Relaxed structures: Fm-3m LaH2(111) on Fm-3m MgO(100)

3 cells of LaH2(111) on 5 of MgO(100), with [10-1] along [001]; the film is strained by +4.7% and +0.8% in the plane and −0.6% along its normal. The learned potential PET-MAD placed the film on the substrate, for up to three pairs of terminations. DFT then relaxed up to 6 Å on each side of the interface, with the rest of the substrate held and the rest of the film rigid, and the same atoms of each slab alone.

The interface (24 H, 12 La, 45 Mg and 45 O atoms), relaxed in r2SCAN+rVV10:
126
Lattice="2.9591 2.9591 0 -8.8772 5.9181 0 0 0 44.8" pbc="T T F"
O -1.482 1.479 7.217
O 1.477 1.479 7.217
Mg -2.962 2.959 7.233
Mg -0.003 2.959 7.233
Mg 2.956 2.959 7.233
O -4.441 4.438 7.217
O -1.482 4.438 7.217
Mg -5.921 5.918 7.233
Mg -2.962 5.918 7.233
O -4.441 7.397 7.217
Mg -1.482 1.479 9.321
Mg 1.477 1.479 9.321
O -2.962 2.958 9.34
O -0.003 2.958 9.34
O 2.956 2.958 9.34
Mg -4.441 4.439 9.321
Mg -1.482 4.439 9.321
O -5.921 5.918 9.34
O -2.962 5.918 9.34
Mg -4.441 7.397 9.321
O -1.481 1.479 11.433
O 1.478 1.479 11.433
Mg -2.961 2.959 11.416
Mg -0.002 2.959 11.416
Mg 2.957 2.959 11.416
O -4.44 4.438 11.433
O -1.481 4.438 11.433
Mg -5.92 5.918 11.416
Mg -2.961 5.918 11.416
O -4.44 7.397 11.433
O 0 0 13.516
Mg -1.479 1.479 13.516
Mg 1.48 1.48 13.516
O -2.959 2.959 13.516
O 0 2.959 13.516
Mg -4.439 4.439 13.516
Mg -1.479 4.439 13.516
O -5.918 5.918 13.516
O -2.959 5.918 13.516
Mg -4.439 7.398 13.516
Mg 0 0 15.608
O -1.479 1.479 15.608
O 1.48 1.48 15.608
Mg -2.959 2.959 15.608
Mg 0 2.959 15.608
O -4.439 4.439 15.608
O -1.479 4.439 15.608
Mg -5.918 5.918 15.608
Mg -2.959 5.918 15.608
O -4.439 7.398 15.608
O 0 0 17.701
Mg -1.479 1.479 17.701
Mg 1.48 1.48 17.701
O -2.959 2.959 17.701
O 0 2.959 17.701
Mg -4.439 4.439 17.701
Mg -1.479 4.439 17.701
O -5.918 5.918 17.701
O -2.959 5.918 17.701
Mg -4.439 7.398 17.701
O -1.484 1.484 19.779
Mg -2.973 2.973 19.806
Mg -0.002 2.961 19.779
O -4.441 4.44 19.829
O -1.491 4.449 19.808
Mg -5.906 5.905 19.82
Mg -2.963 5.92 19.826
O -7.386 7.385 19.788
O -4.426 7.384 19.821
Mg -5.904 8.863 19.789
Mg -1.487 1.487 21.836
O 0.002 2.957 21.826
O -2.979 2.978 21.916
Mg -1.488 4.445 21.918
Mg -7.377 7.377 21.866
O -5.905 8.863 21.854
Mg -4.449 4.446 21.988
O -5.906 5.903 21.96
O -2.957 5.913 22.006
Mg -4.422 7.379 21.975
Mg -0.039 0.039 23.872
O -1.47 1.472 23.872
Mg 0.029 2.931 23.854
O 1.45 1.509 23.966
Mg -2.912 2.909 24.009
O -1.408 4.364 24.041
O -4.49 7.444 24.12
O -4.427 4.421 24.237
Mg -2.923 5.876 24.194
Mg -5.972 5.968 24.168
H -2.456 5.394 26.258
H -6.168 6.147 26.258
H -1.265 1.224 26.595
La -4.554 4.531 27.103
La -0.662 3.586 27.15
La -5.51 8.435 27.166
H 1.049 1.874 27.79
H -2.919 2.884 27.768
H -3.869 6.801 27.808
H -0.588 3.503 29.502
H -4.539 4.499 29.522
H -5.535 8.451 29.503
La 1.073 1.84 30.276
La -2.886 2.841 30.268
La -3.861 6.778 30.259
H -1.208 1.163 31.057
H -2.194 5.108 31.057
H -6.139 6.095 31.057
H 1.071 1.843 32.716
H -2.874 2.829 32.716
H -3.86 6.775 32.716
La -1.211 1.165 33.507
La -2.197 5.11 33.507
La -6.143 6.097 33.507
H -0.539 3.456 34.319
H -4.485 4.442 34.319
H -5.471 8.387 34.319
H -1.22 1.163 35.998
H -2.206 5.109 35.998
H -6.152 6.095 35.998
La -0.539 3.451 36.655
La -4.484 4.437 36.655
La -5.471 8.382 36.655
H 1.11 1.804 37.506
H -2.836 2.791 37.506
H -3.822 6.736 37.506

The strained slab of Fm-3m LaH2(111) alone (24 H and 12 La atoms), relaxed in r2SCAN+rVV10:
36
Lattice="2.9591 2.9591 0 -8.8772 5.9181 0 0 0 25.6" pbc="T T F"
H -1.258 1.195 7.189
H -2.244 5.14 7.189
H -6.19 6.127 7.189
La -0.589 3.486 8.065
La -4.535 4.473 8.065
La -5.521 8.418 8.065
H 1.073 1.822 8.702
H -2.872 2.808 8.702
H -3.858 6.754 8.702
H -0.582 3.478 10.4
H -4.528 4.464 10.4
H -5.514 8.41 10.4
La 1.079 1.815 11.171
La -2.867 2.802 11.17
La -3.853 6.747 11.17
H -1.202 1.139 11.969
H -2.188 5.084 11.969
H -6.133 6.07 11.969
H 1.077 1.818 13.628
H -2.868 2.805 13.628
H -3.854 6.75 13.628
La -1.205 1.141 14.419
La -2.191 5.086 14.419
La -6.137 6.072 14.419
H -0.533 3.431 15.231
H -4.479 4.418 15.231
H -5.465 8.363 15.231
H -1.214 1.139 16.91
H -2.2 5.084 16.91
H -6.146 6.071 16.91
La -0.533 3.426 17.567
La -4.478 4.413 17.567
La -5.464 8.358 17.567
H 1.116 1.78 18.418
H -2.829 2.766 18.418
H -3.816 6.712 18.418
